Relaxed structures: WSTe on ZrNI

In the stack, the two sheets are strained by up to about 3% to share a cell.

The stack (I6N6S4Te4W4Zr6), relaxed in r2SCAN+rVV10:
30
Lattice="6.5791 0 0 3.2895 5.6976 0 0 0 28.1951" pbc="T T F"
I 4.386 0 7.041
I 1.096 1.899 7.041
I 4.386 3.798 7.041
Zr 0 0 9.223
Zr 3.29 1.899 9.222
Zr 6.579 3.798 9.223
N 2.193 0 9.619
N 5.483 1.899 9.619
N 2.193 3.798 9.619
N 3.291 1.9 11.334
N 6.579 3.798 11.337
N 3.289 5.697 11.338
Zr 2.193 0 11.728
Zr 5.482 1.899 11.727
Zr 2.193 3.797 11.727
I 4.381 0.003 13.917
I 1.103 1.898 13.911
I 4.385 3.796 13.919
Te 3.598 2.068 17.793
Te 6.883 2.07 17.805
Te 5.247 4.922 17.796
Te 8.538 4.914 17.8
W 0.311 0.17 19.723
W 3.602 0.171 19.72
W 1.955 3.017 19.723
W 5.241 3.021 19.722
S 3.599 2.069 21.22
S 6.887 2.07 21.22
S 5.246 4.92 21.22
S 8.534 4.918 21.22
